Relaxed structures: P21/m Pt6Si5(001) on Fm-3m Cu(100)

3 cells of Pt6Si5(001) on 10 of Cu(100), with [010] along [001]; the film is strained by +1.5% and −3.6% in the plane and +1.0% along its normal. The learned potential PET-MAD placed the film on the substrate, for up to three pairs of terminations. DFT then relaxed up to 6 Å on each side of the interface, with the rest of the substrate held and the rest of the film rigid, and the same atoms of each slab alone.

The interface (70 Cu, 36 Pt and 30 Si atoms), relaxed in r2SCAN+rVV10:
136
Lattice="2.5239 2.5239 0 -12.6197 12.6197 0 0 0 40.32" pbc="T T F"
Cu 0 2.523 6.907
Cu 2.524 2.523 6.907
Cu -2.524 5.047 6.907
Cu 0 5.047 6.907
Cu -5.048 7.571 6.907
Cu -2.524 7.571 6.907
Cu -7.572 10.095 6.907
Cu -5.048 10.095 6.907
Cu -10.096 12.618 6.907
Cu -7.572 12.618 6.907
Cu 1.261 1.261 8.625
Cu -1.263 3.784 8.625
Cu 1.261 3.784 8.625
Cu -3.787 6.308 8.625
Cu -1.263 6.308 8.625
Cu -6.311 8.832 8.625
Cu -3.787 8.832 8.625
Cu -8.834 11.356 8.625
Cu -6.311 11.356 8.625
Cu -8.834 13.88 8.625
Cu 0.001 0.001 10.403
Cu -2.523 2.525 10.403
Cu 0.001 2.525 10.403
Cu -5.047 5.049 10.403
Cu -2.523 5.049 10.403
Cu -7.571 7.573 10.403
Cu -5.047 7.573 10.403
Cu -10.095 10.097 10.403
Cu -7.571 10.097 10.403
Cu -10.095 12.62 10.403
Cu -1.262 1.262 12.157
Cu 1.262 1.262 12.157
Cu -3.786 3.786 12.157
Cu -1.262 3.786 12.157
Cu -6.31 6.31 12.157
Cu -3.786 6.31 12.157
Cu -8.834 8.834 12.157
Cu -6.31 8.834 12.157
Cu -11.358 11.358 12.157
Cu -8.834 11.358 12.157
Cu -0.004 0.005 13.891
Cu -2.51 2.51 13.936
Cu -0.007 2.531 13.907
Cu -5.04 5.04 13.938
Cu -2.501 5.024 13.93
Cu -7.598 7.598 13.94
Cu -5.056 7.579 13.941
Cu -10.093 10.094 13.919
Cu -7.588 10.112 13.936
Cu -10.09 12.614 13.901
Cu 1.244 1.281 15.629
Cu -11.349 11.35 15.629
Cu -1.244 1.245 15.698
Cu -3.74 3.74 15.69
Cu -1.205 3.73 15.743
Cu -6.331 6.33 15.676
Cu -3.755 6.278 15.689
Cu -8.902 8.902 15.741
Cu -6.365 8.889 15.706
Cu -8.846 11.371 15.737
Cu -2.459 4.983 17.441
Cu -2.474 7.521 17.443
Cu -5.035 7.558 17.351
Cu -7.7 7.701 17.431
Cu -12.59 12.591 17.36
Cu -10.156 12.682 17.37
Cu -2.431 2.432 17.521
Cu 0.095 2.43 17.62
Cu -10.161 10.163 17.597
Cu -7.691 10.217 17.68
Si -6.314 8.837 19.155
Pt -3.879 8.926 19.183
Si -11.604 11.608 19.331
Pt -1.201 3.725 19.433
Pt -3.65 6.172 19.42
Si -1.146 6.193 19.381
Pt -9.234 11.762 19.55
Pt -0.665 0.671 19.685
Pt -8.848 8.853 19.724
Si 0.172 2.36 21.26
Pt -10.825 13.357 21.409
Pt -6.565 9.096 21.488
Pt -2.365 4.903 21.566
Si -8.19 10.721 21.657
Pt -2.07 2.079 21.758
Pt -6.317 6.325 21.835
Si -4.012 6.543 21.783
Pt -10.5 10.507 21.783
Si -11.88 11.888 23.116
Si -3.398 3.408 23.2
Si -7.666 7.674 23.184
Si -1.533 1.542 24.003
Pt 1.019 1.515 24.009
Pt -3.204 5.738 24.03
Pt -7.417 9.952 24.008
Si -5.782 5.79 24.073
Si -10.018 10.024 24.056
Pt -3.32 3.327 25.592
Pt -7.527 7.533 25.592
Pt -11.734 11.74 25.592
Pt -0.485 3.009 25.7
Pt -4.691 7.215 25.7
Pt -8.898 11.422 25.7
Si 1.165 1.373 26.506
Si -3.042 5.58 26.506
Si -7.249 9.786 26.506
Si -2.178 2.207 27.395
Si -6.385 6.414 27.395
Si -10.591 10.62 27.395
Pt -3.798 3.802 28.345
Pt -8.004 8.009 28.345
Pt -12.211 12.215 28.345
Pt 0.03 2.532 28.423
Pt -4.177 6.739 28.423
Pt -8.383 10.945 28.423
Si -1.618 4.15 29.396
Si -5.824 8.357 29.396
Si -10.031 12.563 29.396
Si -0.721 0.736 30.303
Si -4.928 4.943 30.303
Si -9.134 9.149 30.303
Pt -0.45 2.987 31.088
Pt -4.657 7.194 31.088
Pt -8.864 11.4 31.088
Pt -3.334 3.346 31.152
Pt -7.541 7.553 31.152
Pt -11.747 11.759 31.152
Pt -0.646 0.653 32.88
Si -2.247 4.781 32.875
Pt -4.852 4.859 32.88
Si -6.454 8.987 32.875
Pt -9.059 9.066 32.88
Si -10.66 13.194 32.875
Si -0.516 3.044 33.468
Si -4.722 7.251 33.468
Si -8.929 11.457 33.468

The strained slab of P21/m Pt6Si5(001) alone (36 Pt and 30 Si atoms), relaxed in r2SCAN+rVV10:
66
Lattice="2.5239 2.5239 0 -12.6197 12.6197 0 0 0 28" pbc="T T F"
Si -3.217 3.231 6.908
Si -7.424 7.437 6.908
Si -11.63 11.643 6.908
Pt -0.917 3.455 7.091
Pt -5.124 7.661 7.091
Pt -9.33 11.867 7.092
Pt -0.601 0.612 7.489
Pt -4.808 4.819 7.489
Pt -9.014 9.025 7.49
Pt -2.349 4.884 9.004
Pt -6.556 9.09 9.004
Pt -10.762 13.297 9.004
Si 0.229 2.306 9.093
Si -3.978 6.513 9.092
Si -8.184 10.719 9.094
Pt -2.085 2.096 9.396
Pt -6.291 6.302 9.396
Pt -10.498 10.509 9.396
Si -3.435 3.448 10.742
Si -7.642 7.654 10.742
Si -11.848 11.861 10.742
Pt 1.007 1.531 11.543
Pt -3.199 5.737 11.544
Pt -7.406 9.944 11.543
Si -1.586 1.596 11.633
Si -5.792 5.802 11.633
Si -9.999 10.009 11.633
Pt -3.319 3.329 13.153
Pt -7.525 7.536 13.153
Pt -11.732 11.742 13.153
Pt -0.483 3.011 13.26
Pt -4.69 7.218 13.26
Pt -8.896 11.424 13.26
Si 1.166 1.376 14.066
Si -3.04 5.582 14.066
Si -7.247 9.789 14.066
Si -2.177 2.21 14.956
Si -6.383 6.416 14.956
Si -10.59 10.623 14.956
Pt -3.796 3.804 15.906
Pt -8.003 8.011 15.906
Pt -12.209 12.218 15.906
Pt 0.031 2.535 15.984
Pt -4.175 6.741 15.984
Pt -8.382 10.948 15.984
Si -1.616 4.153 16.957
Si -5.822 8.359 16.957
Si -10.029 12.566 16.957
Si -0.72 0.739 17.864
Si -4.926 4.945 17.864
Si -9.133 9.152 17.864
Pt -0.449 2.99 18.648
Pt -4.655 7.196 18.648
Pt -8.862 11.403 18.648
Pt -3.333 3.349 18.713
Pt -7.539 7.555 18.713
Pt -11.746 11.762 18.713
Pt -0.644 0.655 20.44
Si -2.246 4.783 20.436
Pt -4.851 4.862 20.44
Si -6.452 8.99 20.436
Pt -9.057 9.069 20.44
Si -10.659 13.196 20.436
Si -0.514 3.047 21.029
Si -4.721 7.253 21.029
Si -8.927 11.46 21.029

The interface (70 Cu, 36 Pt and 30 Si atoms), relaxed in r2SCAN+rVV10:
136
Lattice="2.5239 2.5239 0 -12.6197 12.6197 0 0 0 40.32" pbc="T T F"
Cu 0 2.523 7.039
Cu 2.524 2.523 7.039
Cu -2.524 5.047 7.039
Cu 0 5.047 7.039
Cu -5.048 7.571 7.039
Cu -2.524 7.571 7.039
Cu -7.572 10.095 7.039
Cu -5.048 10.095 7.039
Cu -10.096 12.618 7.039
Cu -7.572 12.618 7.039
Cu 1.261 1.261 8.757
Cu -1.263 3.784 8.757
Cu 1.261 3.784 8.757
Cu -3.787 6.308 8.757
Cu -1.263 6.308 8.757
Cu -6.311 8.832 8.757
Cu -3.787 8.832 8.757
Cu -8.834 11.356 8.757
Cu -6.311 11.356 8.757
Cu -8.834 13.88 8.757
Cu 0.001 0.001 10.535
Cu -2.523 2.525 10.535
Cu 0.001 2.525 10.535
Cu -5.047 5.049 10.535
Cu -2.523 5.049 10.535
Cu -7.571 7.573 10.535
Cu -5.047 7.573 10.535
Cu -10.095 10.097 10.535
Cu -7.571 10.097 10.535
Cu -10.095 12.62 10.535
Cu -1.262 1.262 12.289
Cu 1.262 1.262 12.289
Cu -3.786 3.786 12.289
Cu -1.262 3.786 12.289
Cu -6.31 6.31 12.289
Cu -3.786 6.31 12.289
Cu -8.834 8.834 12.289
Cu -6.31 8.834 12.289
Cu -11.358 11.358 12.289
Cu -8.834 11.358 12.289
Cu -2.511 2.513 14.025
Cu -2.539 5.064 14.025
Cu -7.534 7.534 14.047
Cu -7.563 10.086 14.034
Cu 0.032 2.493 14.06
Cu -5.064 5.064 14.063
Cu -5.029 7.554 14.083
Cu -12.613 12.613 14.098
Cu -7.597 12.644 14.063
Cu -10.13 12.655 14.088
Cu -1.254 3.78 15.721
Cu -6.261 11.307 15.723
Cu -1.239 1.242 15.832
Cu -3.807 3.809 15.761
Cu -6.261 8.783 15.836
Cu -8.878 11.4 15.765
Cu -6.283 6.284 15.909
Cu -3.776 6.301 15.874
Cu -11.411 11.412 15.944
Cu 1.261 1.266 15.972
Cu -2.555 2.558 17.397
Cu -7.573 10.092 17.44
Cu -7.516 12.56 17.372
Cu -2.453 4.98 17.572
Cu -5.048 10.092 17.636
Cu -0.098 2.627 17.672
Cu -4.971 4.974 17.688
Cu -4.998 7.525 17.712
Cu -0.088 0.094 17.765
Cu -10.075 12.603 17.961
Si -3.501 3.512 19.511
Pt -1.855 1.869 19.686
Pt -6.127 6.138 19.655
Pt -10.293 10.316 19.734
Pt 0.952 1.586 19.841
Pt -3.291 5.826 19.832
Pt -7.498 10.048 19.923
Si -11.896 11.91 19.903
Si -7.729 7.755 19.977
Si -0.441 2.979 21.277
Si -4.626 7.163 21.295
Si -8.848 11.392 21.338
Pt -2.76 2.776 22.146
Si -2.774 5.314 22.118
Pt -6.952 6.968 22.174
Si -6.992 9.535 22.209
Pt -11.171 11.19 22.192
Si -11.223 13.765 22.181
Pt -0.357 2.895 23.728
Pt -4.563 7.101 23.739
Pt -8.766 11.306 23.749
Pt -0.048 0.064 23.837
Pt -4.246 4.261 23.811
Pt -8.452 8.47 23.838
Si -2.606 2.618 24.647
Si -6.812 6.824 24.647
Si -11.019 11.031 24.647
Si 0.782 1.769 25.537
Si -3.425 5.976 25.537
Si -7.631 10.182 25.537
Pt -0.838 3.364 26.487
Pt -5.044 7.571 26.487
Pt -9.251 11.777 26.487
Pt -3.741 3.777 26.565
Pt -7.947 7.983 26.565
Pt -12.154 12.19 26.565
Si -1.157 1.169 27.514
Si -5.364 5.376 27.514
Si -9.571 9.583 27.514
Si -1.979 4.526 28.402
Si -6.185 8.732 28.402
Si -10.392 12.939 28.402
Pt -0.314 2.857 29.218
Pt -4.52 7.064 29.218
Pt -8.727 11.27 29.218
Pt -0.019 0.041 29.328
Pt -4.226 4.248 29.328
Pt -8.432 8.454 29.328
Si -1.818 1.835 30.892
Pt -1.809 4.352 30.859
Si -6.024 6.042 30.892
Pt -6.016 8.558 30.859
Si -10.231 10.248 30.892
Pt -10.222 12.765 30.859
Si -4.135 4.154 31.781
Si -8.341 8.361 31.781
Si -12.548 12.568 31.781
Pt -1.33 1.351 33.153
Si -1.115 3.66 33.205
Pt -5.537 5.557 33.153
Si -5.321 7.867 33.205
Pt -9.743 9.764 33.153
Si -9.528 12.073 33.205
Pt -2.755 5.297 33.335
Pt -6.961 9.504 33.335
Pt -11.168 13.71 33.335

The strained slab of P21/m Pt6Si5(001) alone (36 Pt and 30 Si atoms), relaxed in r2SCAN+rVV10:
66
Lattice="2.5239 2.5239 0 -12.6197 12.6197 0 0 0 26.88" pbc="T T F"
Pt -1.763 1.783 6.69
Si -3.401 3.422 6.747
Pt -5.969 5.989 6.69
Si -7.608 7.628 6.747
Pt -10.176 10.196 6.69
Si -11.814 11.835 6.747
Pt 1.025 1.519 6.808
Pt -3.181 5.726 6.808
Pt -7.388 9.932 6.808
Si -0.383 2.927 8.192
Si -4.589 7.134 8.192
Si -8.796 11.34 8.192
Pt -2.72 2.742 9.123
Si -2.691 5.237 9.073
Pt -6.926 6.949 9.123
Si -6.897 9.443 9.073
Pt -11.133 11.155 9.123
Si -11.104 13.65 9.073
Pt -0.308 2.852 10.631
Pt -4.515 7.058 10.631
Pt -8.721 11.265 10.63
Pt -0.014 0.034 10.759
Pt -4.22 4.241 10.759
Pt -8.427 8.447 10.759
Si -2.561 2.578 11.566
Si -6.767 6.784 11.566
Si -10.974 10.991 11.566
Si 0.827 1.729 12.456
Si -3.38 5.936 12.456
Si -7.586 10.142 12.456
Pt -0.793 3.324 13.405
Pt -4.999 7.53 13.405
Pt -9.206 11.737 13.405
Pt -3.696 3.737 13.483
Pt -7.902 7.943 13.483
Pt -12.109 12.15 13.483
Si -1.113 1.129 14.432
Si -5.319 5.336 14.432
Si -9.526 9.542 14.432
Si -1.934 4.486 15.321
Si -6.14 8.692 15.321
Si -10.347 12.899 15.321
Pt -0.269 2.817 16.137
Pt -4.475 7.024 16.137
Pt -8.682 11.23 16.137
Pt -4.181 4.207 16.247
Pt -8.387 8.414 16.247
Pt -12.594 12.62 16.247
Si -1.773 1.795 17.81
Pt -1.764 4.312 17.778
Si -5.979 6.001 17.81
Pt -5.971 8.518 17.778
Si -10.186 10.208 17.81
Pt -10.177 12.725 17.778
Si -4.09 4.114 18.699
Si -8.296 8.321 18.699
Si -12.503 12.527 18.699
Pt -1.285 1.311 20.072
Si -1.07 3.62 20.124
Pt -5.492 5.517 20.072
Si -5.276 7.827 20.124
Pt -9.698 9.724 20.072
Si -9.483 12.033 20.124
Pt -2.71 5.257 20.254
Pt -6.916 9.464 20.254
Pt -11.123 13.67 20.254

The interface (70 Cu, 36 Pt and 30 Si atoms), relaxed in r2SCAN+rVV10:
136
Lattice="2.5239 2.5239 0 -12.6197 12.6197 0 0 0 40.32" pbc="T T F"
Cu 0 2.523 7.122
Cu 2.524 2.523 7.122
Cu -2.524 5.047 7.122
Cu 0 5.047 7.122
Cu -5.048 7.571 7.122
Cu -2.524 7.571 7.122
Cu -7.572 10.095 7.122
Cu -5.048 10.095 7.122
Cu -10.096 12.618 7.122
Cu -7.572 12.618 7.122
Cu 1.261 1.261 8.84
Cu -1.263 3.784 8.84
Cu 1.261 3.784 8.84
Cu -3.787 6.308 8.84
Cu -1.263 6.308 8.84
Cu -6.311 8.832 8.84
Cu -3.787 8.832 8.84
Cu -8.834 11.356 8.84
Cu -6.311 11.356 8.84
Cu -8.834 13.88 8.84
Cu 0.001 0.001 10.618
Cu -2.523 2.525 10.618
Cu 0.001 2.525 10.618
Cu -5.047 5.049 10.618
Cu -2.523 5.049 10.618
Cu -7.571 7.573 10.618
Cu -5.047 7.573 10.618
Cu -10.095 10.097 10.618
Cu -7.571 10.097 10.618
Cu -10.095 12.62 10.618
Cu -1.262 1.262 12.372
Cu 1.262 1.262 12.372
Cu -3.786 3.786 12.372
Cu -1.262 3.786 12.372
Cu -6.31 6.31 12.372
Cu -3.786 6.31 12.372
Cu -8.834 8.834 12.372
Cu -6.31 8.834 12.372
Cu -11.358 11.358 12.372
Cu -8.834 11.358 12.372
Cu -0.03 0.03 14.137
Cu -10.093 10.093 14.082
Cu -7.562 10.085 14.107
Cu -5.039 10.086 14.131
Cu -10.112 12.636 14.089
Cu -0.029 2.553 14.175
Cu -2.511 5.034 14.189
Cu -0.008 5.055 14.178
Cu -5.026 7.55 14.162
Cu -2.499 7.546 14.19
Cu -8.837 11.361 15.798
Cu -8.82 13.867 15.822
Cu 1.255 1.268 15.875
Cu -3.783 8.829 15.916
Cu -6.337 8.86 15.887
Cu -6.333 11.38 15.866
Cu -1.267 3.79 16.04
Cu 1.23 3.817 15.984
Cu -3.747 6.27 16
Cu -1.223 6.27 16.025
Cu -9.996 12.518 17.59
Cu -10.015 15.062 17.59
Cu -5.121 7.643 17.667
Cu -7.702 10.224 17.67
Cu -5.165 10.21 17.709
Cu -7.601 12.647 17.657
Cu 0.029 2.494 17.79
Cu -2.49 7.535 17.754
Cu -2.456 4.979 17.981
Cu 0.032 5.014 18.019
Si -3.858 8.904 19.24
Si -11.086 13.609 19.185
Si -6.518 9.04 19.264
Si -1.338 6.383 19.743
Si -9.121 11.641 19.665
Si -0.924 3.445 19.797
Pt -3.966 6.487 19.761
Pt -6.566 11.609 19.798
Pt 1.709 3.337 19.851
Pt -10.662 10.663 21.407
Pt 0.223 4.824 21.528
Pt -6.775 9.294 21.55
Pt -11.036 13.558 21.53
Pt -2.592 5.116 21.6
Pt -3.854 8.896 21.573
Si -6.532 11.574 22.346
Si 1.868 3.176 22.384
Si -2.302 7.348 22.437
Si -5.611 8.126 23.227
Si -9.843 12.357 23.202
Si -1.424 3.94 23.307
Pt 1.14 1.369 24.24
Pt -7.272 9.781 24.233
Pt -7.663 12.697 24.242
Pt 0.765 4.271 24.294
Pt -3.071 5.58 24.273
Pt -3.45 8.485 24.306
Si -0.853 5.891 25.238
Si -5.06 10.098 25.238
Si -9.267 14.304 25.238
Si 0.008 2.517 26.127
Si -4.199 6.723 26.127
Si -8.405 10.93 26.127
Pt -2.548 5.088 26.935
Pt -6.755 9.294 26.935
Pt -10.961 13.501 26.935
Pt -2.237 2.245 27.039
Pt -6.444 6.451 27.039
Pt -10.65 10.658 27.039
Si -3.957 3.957 28.57
Si -8.164 8.164 28.57
Si -12.371 12.37 28.57
Pt 0.189 2.333 28.652
Pt -4.018 6.539 28.652
Pt -8.224 10.746 28.652
Si 0.43 4.615 29.456
Si -3.776 8.822 29.456
Si -7.983 13.028 29.456
Pt -0.922 5.967 30.806
Pt -5.128 10.174 30.806
Pt -9.335 14.38 30.806
Si 0.969 1.554 31.112
Si -3.237 5.761 31.112
Si -7.444 9.967 31.112
Pt -0.658 3.18 31.185
Pt -4.865 7.387 31.185
Pt -9.071 11.593 31.185
Pt -0.735 0.738 32.692
Pt -4.942 4.944 32.692
Pt -9.148 9.151 32.692
Pt -2.115 4.648 33.134
Pt -6.322 8.855 33.134
Pt -10.529 13.061 33.134
Si -2.331 2.34 33.229
Si -6.537 6.547 33.229
Si -10.744 10.753 33.229

The strained slab of P21/m Pt6Si5(001) alone (36 Pt and 30 Si atoms), relaxed in r2SCAN+rVV10:
66
Lattice="2.5239 2.5239 0 -12.6197 12.6197 0 0 0 28" pbc="T T F"
Si -2.519 5.03 6.964
Si -6.726 9.236 6.964
Si -10.933 13.442 6.964
Pt 1.855 3.178 7.559
Si -0.814 3.324 7.558
Pt -2.351 7.385 7.559
Si -5.022 7.53 7.557
Pt -6.558 11.591 7.559
Si -9.229 11.736 7.558
Pt 0.297 4.739 9.235
Pt -3.91 8.945 9.234
Pt -8.117 13.151 9.234
Pt -2.584 5.096 9.381
Pt -6.792 9.302 9.381
Pt -10.999 13.508 9.381
Si 1.887 3.145 10.133
Si -2.319 7.352 10.133
Si -6.526 11.559 10.133
Si -1.422 3.922 11.048
Si -5.629 8.128 11.048
Si -9.835 12.335 11.048
Pt 1.145 1.348 12.057
Pt 0.761 4.259 12.062
Pt -3.062 5.554 12.057
Pt -3.446 8.466 12.062
Pt -7.268 9.761 12.057
Pt -7.652 12.672 12.062
Si -0.85 5.871 13.033
Si -5.056 10.078 13.033
Si -9.263 14.284 13.033
Si 0.012 2.497 13.922
Si -4.195 6.704 13.922
Si -8.401 10.91 13.922
Pt -2.544 5.068 14.73
Pt -6.751 9.274 14.73
Pt -10.957 13.481 14.73
Pt 0.291 4.749 14.834
Pt -3.916 8.956 14.834
Pt -8.122 13.162 14.834
Pt 0.193 2.313 16.447
Pt -4.014 6.519 16.447
Si -1.43 6.461 16.365
Pt -8.22 10.726 16.447
Si -5.636 10.668 16.365
Si -9.843 14.874 16.365
Si 0.434 4.596 17.251
Si -3.773 8.802 17.251
Si -7.979 13.009 17.251
Pt -0.918 5.947 18.601
Pt -5.125 10.154 18.601
Pt -9.331 14.361 18.601
Si 0.973 1.534 18.907
Si -3.234 5.741 18.907
Si -7.44 9.947 18.907
Pt -0.654 3.16 18.981
Pt -4.861 7.367 18.981
Pt -9.068 11.574 18.981
Pt 1.792 3.242 20.487
Pt -2.414 7.449 20.487
Pt -6.621 11.655 20.487
Pt -2.112 4.629 20.93
Pt -6.318 8.835 20.93
Pt -10.525 13.042 20.93
Si 0.197 4.845 21.025
Si -4.01 9.051 21.025
Si -8.216 13.258 21.025
